Crystal record: Ba3Au2Cu2As4 (P-3m1)

Ba3Au2Cu2As4 was modelled from Ba3Au2Zn2As4 (P-3m1; itself a constructed crystal) by replacing Zn by Cu.

The geometry is from r2SCAN (our DFT code, 500 eV cutoff) under symmetry constraints. Values from the hybrid HSE06 (our DFT code), PBEsol (our DFT code) and the machine-learned potential MACE-MPA-0 follow a separate relaxation.

Computing times, on virtual CPUs of a shared AMD EPYC server
Method | k-points | One run
r2SCAN (our DFT code) | 9×9×2 | 87 s on 1 CPU
PBEsol (our DFT code) | 9×9×2 | 54 s on 1 CPU
TPSS (VASP) | 9×9×2 | not given
TASK (VASP) | 9×9×2 | not given
HSE06 (our DFT code) | 9×9×2 | 54 s on 8 CPUs
MACE-MPA-0 | n/a | under 1 s on 1 CPU
One run is the wall time to compute the 11-atom cell from scratch, at fixed geometry with those k-points, plus any analysis of its bands, orbitals and charges, which differs between methods.

A machine-learned potential finds that this structure, once disturbed, distorts and gains at least 40 meV per atom. HSE06 tends to make a metal's bands too wide and its moments too large, so a GGA is often nearer to measurement. The density of states is a broadened average over interpolated bands, and can be 20% or more from the value at the Fermi level itself.

The crystal is trigonal (P-3m1). Its primitive cell in extended XYZ format, in Å:
11
Lattice="3.8128 2.2013 0 -3.8128 2.2013 0 0 0 16.71" pbc="T T T"
Cu -1.271 2.201 9.284
Cu 1.271 2.201 7.426
As -1.271 2.201 6.899
As 1.271 2.201 9.811
As -1.271 2.201 14.371
As 1.271 2.201 2.339
Ba 0 0 0
Ba 0 0 4.833
Ba 0 0 11.877
Au -1.271 2.201 2.405
Au 1.271 2.201 14.305

Method | Formation energy (eV/atom) | Volume per atom (Å³) | Density of states within 0.4 eV of E_F (states/eV per atom) | Highest phonon at Γ (cm⁻¹)
r2SCAN | −0.776 | 25.50 | 0.42 | 213
HSE06 | −0.727 | 25.61 | 0.36 | 206
PBEsol | −0.655 | 24.60 | 0.43 | 214
MACE-MPA-0 | −0.669 | 26.06 | n/a | 192

It has no band gap in r2SCAN, and the states at the Fermi level are mainly As p and Cu d. It has none in HSE06 either.

At 0 K, r2SCAN finds no imaginary vibration at the zone centre, though PBEsol finds a vibration that is very soft or unstable.